Relaxed structures: P63mc CdBr2(0001) [4H polytype] on F-43m GaAs(111)A

4 cells of CdBr2(0001) on 4 of GaAs(111)A, with [2-1-10] along [10-1]; the film is strained by +0.1% and +0.1% in the plane and +0.5% along its normal. The learned potential PET-MAD placed the film on the substrate, for up to three pairs of terminations. DFT then relaxed up to 6 Å on each side of the interface, with the rest of the substrate held and the rest of the film rigid, and the same atoms of each slab alone.

The interface (28 As, 32 Br, 16 Cd and 28 Ga atoms), relaxed in r2SCAN+rVV10:
104
Lattice="7.9899 0 0 3.9949 6.9194 0 0 0 60.48" pbc="T T F"
Ga 7.988 0.003 7.153
As 3.997 2.302 8.018
As 7.989 2.205 8.443
As 5.909 5.815 8.432
As 10.079 5.814 8.438
Ga 3.997 0.145 9.1
Ga 2.13 3.381 9.095
Ga 5.86 3.387 9.099
Ga 4.004 6.919 9.661
As 5.996 3.461 11.628
As 9.984 3.462 11.625
As 7.991 6.913 11.627
As 3.994 6.918 11.963
Ga 1.998 1.153 12.516
Ga 5.992 1.153 12.516
Ga 3.995 4.613 12.516
Ga 7.99 4.613 12.516
As 1.998 1.153 14.963
As 5.992 1.153 14.963
As 3.995 4.613 14.963
As 7.99 4.613 14.963
Ga 3.995 2.307 15.778
Ga 7.99 2.307 15.778
Ga 5.992 5.766 15.778
Ga 9.987 5.766 15.778
As 3.995 2.307 18.225
As 7.99 2.307 18.225
As 5.992 5.766 18.225
As 9.987 5.766 18.225
Ga 0 0 19.04
Ga 3.995 0 19.04
Ga 1.998 3.46 19.04
Ga 5.992 3.46 19.04
As 0 0 21.486
As 3.995 0 21.486
As 1.998 3.46 21.486
As 5.992 3.46 21.486
Ga 1.998 1.153 22.302
Ga 5.992 1.153 22.302
Ga 3.995 4.613 22.302
Ga 7.99 4.613 22.302
As 1.992 1.151 24.741
As 6.006 1.155 24.74
As 4.003 4.624 24.74
As 8.002 4.621 24.759
Ga 3.997 2.308 25.524
Ga 7.994 2.306 25.605
Ga 5.993 5.771 25.605
Ga 10.009 5.779 25.61
As 3.985 2.3 28.018
As 7.983 2.035 28.084
As 5.754 5.896 28.084
As 10.281 5.936 28.089
Ga 6.135 3.541 28.165
Ga 9.837 3.569 28.166
Ga 8.009 6.734 28.166
Br 3.994 0.015 31.408
Br 7.989 0.008 31.405
Br 2.003 3.463 31.408
Br 5.984 3.463 31.407
Cd 3.996 2.315 32.986
Cd 7.99 2.294 32.956
Cd 5.975 5.785 32.956
Cd 10.006 5.785 32.957
Br 2.003 1.164 34.532
Br 5.992 1.164 34.532
Br 3.997 4.62 34.532
Br 7.992 4.622 34.492
Br 3.997 0.01 37.662
Br 7.992 0.01 37.662
Br 5.995 3.47 37.662
Br 9.99 3.47 37.662
Cd 2 1.164 39.234
Cd 5.995 1.164 39.234
Cd 3.997 4.623 39.234
Cd 7.992 4.623 39.234
Br 3.997 2.317 40.805
Br 7.992 2.317 40.805
Br 5.994 5.777 40.805
Br 9.989 5.777 40.805
Br 4 0.012 43.999
Br 7.995 0.012 43.999
Br 5.997 3.472 43.999
Br 9.992 3.472 43.999
Cd 4 2.319 45.571
Cd 7.995 2.319 45.571
Cd 5.997 5.778 45.571
Cd 9.992 5.778 45.571
Br 2.003 1.165 47.141
Br 5.997 1.165 47.141
Br 4 4.625 47.141
Br 7.995 4.625 47.141
Br 0.009 0.012 50.281
Br 4.004 0.012 50.281
Br 2.006 3.472 50.281
Br 6.001 3.472 50.281
Cd 2.007 1.166 51.841
Cd 6.002 1.166 51.841
Cd 4.005 4.625 51.841
Cd 8 4.625 51.841
Br 4.004 2.318 53.403
Br 7.998 2.318 53.403
Br 6.001 5.778 53.403
Br 9.996 5.778 53.403

The strained slab of P63mc CdBr2(0001) [4H polytype] alone (32 Br and 16 Cd atoms), relaxed in r2SCAN+rVV10:
48
Lattice="7.9899 0 0 3.9949 6.9194 0 0 0 35.84" pbc="T T F"
Br 3.997 0.009 6.911
Br 7.991 0.012 6.911
Br 5.995 3.47 6.912
Br 9.99 3.469 6.912
Cd 3.999 2.317 8.475
Cd 7.994 2.318 8.474
Cd 5.995 5.779 8.474
Cd 9.992 5.777 8.473
Br 2 1.165 10.034
Br 5.997 1.162 10.034
Br 3.997 4.623 10.034
Br 7.992 4.624 10.032
Br 0.007 0.011 13.188
Br 4.002 0.011 13.188
Br 2.005 3.471 13.188
Br 6 3.471 13.188
Cd 2.005 1.165 14.76
Cd 5.999 1.165 14.76
Cd 4.002 4.625 14.76
Cd 7.997 4.625 14.76
Br 4.002 2.318 16.331
Br 7.997 2.318 16.331
Br 5.999 5.778 16.331
Br 9.994 5.778 16.331
Br 0.01 0.013 19.525
Br 4.005 0.013 19.525
Br 2.007 3.473 19.525
Br 6.002 3.473 19.525
Cd 4.005 2.32 21.097
Cd 8 2.32 21.097
Cd 6.002 5.779 21.097
Cd 9.997 5.779 21.097
Br 2.007 1.167 22.667
Br 6.002 1.167 22.667
Br 4.005 4.626 22.667
Br 8 4.626 22.667
Br 0.014 0.013 25.807
Br 4.009 0.013 25.807
Br 2.011 3.473 25.807
Br 6.006 3.473 25.807
Cd 2.012 1.167 27.366
Cd 6.007 1.167 27.366
Cd 4.01 4.627 27.366
Cd 8.005 4.627 27.366
Br 4.008 2.319 28.929
Br 8.003 2.319 28.929
Br 6.006 5.779 28.929
Br 10.001 5.779 28.929

The interface (28 As, 32 Br, 16 Cd and 28 Ga atoms), relaxed in r2SCAN+rVV10:
104
Lattice="7.9899 0 0 3.9949 6.9194 0 0 0 60.48" pbc="T T F"
As 4.051 2.331 6.68
As 7.944 2.33 6.682
As 5.997 5.704 6.677
Ga 0.418 0.232 7.779
Ga 3.59 0.231 7.776
Ga 2.004 2.982 7.776
Ga 5.997 3.459 7.757
As 5.994 3.458 10.211
As 9.989 3.481 10.185
As 8.008 6.909 10.189
As 11.969 6.908 10.189
Ga 1.998 1.155 11.013
Ga 5.993 1.17 11.009
Ga 4.011 4.605 11.01
Ga 7.975 4.605 11.009
As 1.998 1.153 13.467
As 5.992 1.153 13.467
As 3.995 4.613 13.467
As 7.99 4.613 13.467
Ga 3.995 2.307 14.282
Ga 7.99 2.307 14.282
Ga 5.992 5.766 14.282
Ga 9.987 5.766 14.282
As 3.995 2.307 16.729
As 7.99 2.307 16.729
As 5.992 5.766 16.729
As 9.987 5.766 16.729
Ga 0 0 17.544
Ga 3.995 0 17.544
Ga 1.998 3.46 17.544
Ga 5.992 3.46 17.544
As 0 0 19.991
As 3.995 0 19.991
As 1.998 3.46 19.991
As 5.992 3.46 19.991
Ga 1.998 1.153 20.806
Ga 5.992 1.153 20.806
Ga 3.995 4.613 20.806
Ga 7.99 4.613 20.806
As 1.998 1.153 23.253
As 5.992 1.153 23.253
As 3.995 4.613 23.253
As 7.99 4.613 23.253
Ga 7.99 2.307 23.717
Ga 3.998 2.335 24.182
Ga 5.969 5.752 24.18
Ga 10.014 5.753 24.183
As 8.006 2.306 25.999
As 4.018 2.404 26.753
As 5.935 5.722 26.754
As 10.089 5.723 26.754
Ga 4.02 0.006 26.929
Ga 8.022 0.376 27.478
Ga 6.346 3.279 27.483
Ga 9.675 3.265 27.476
As 8.021 2.303 29.218
Br 8.111 6.849 31.819
Br 2.156 3.413 31.901
Br 6.054 3.423 31.914
Br 4.113 6.807 31.9
Cd 2.118 1.081 33.414
Cd 6.108 1.083 33.414
Cd 8.107 4.543 33.414
Cd 4.109 4.545 33.532
Br 4.11 2.192 35.011
Br 8.106 2.233 34.973
Br 6.146 5.716 35.011
Br 10.073 5.712 35.009
Br 2.15 3.359 38.129
Br 6.145 3.359 38.129
Br 4.147 6.819 38.129
Br 8.142 6.819 38.129
Cd 4.147 2.206 39.701
Cd 8.142 2.206 39.701
Cd 6.144 5.666 39.701
Cd 10.139 5.666 39.701
Br 2.149 1.053 41.272
Br 6.144 1.053 41.272
Br 4.147 4.513 41.272
Br 8.142 4.513 41.272
Br 2.152 3.358 44.466
Br 6.147 3.358 44.466
Br 4.15 6.817 44.466
Br 8.145 6.817 44.466
Cd 2.152 1.051 46.038
Cd 6.147 1.051 46.038
Cd 4.15 4.511 46.038
Cd 8.145 4.511 46.038
Br 4.15 2.204 47.608
Br 8.145 2.204 47.608
Br 6.147 5.664 47.608
Br 10.142 5.664 47.608
Br 2.156 3.358 50.747
Br 6.151 3.358 50.747
Br 4.154 6.817 50.747
Br 8.149 6.817 50.747
Cd 4.155 2.204 52.307
Cd 8.15 2.204 52.307
Cd 6.152 5.664 52.307
Cd 10.147 5.664 52.307
Br 2.156 1.052 53.87
Br 6.151 1.052 53.87
Br 4.153 4.511 53.87
Br 8.148 4.511 53.87
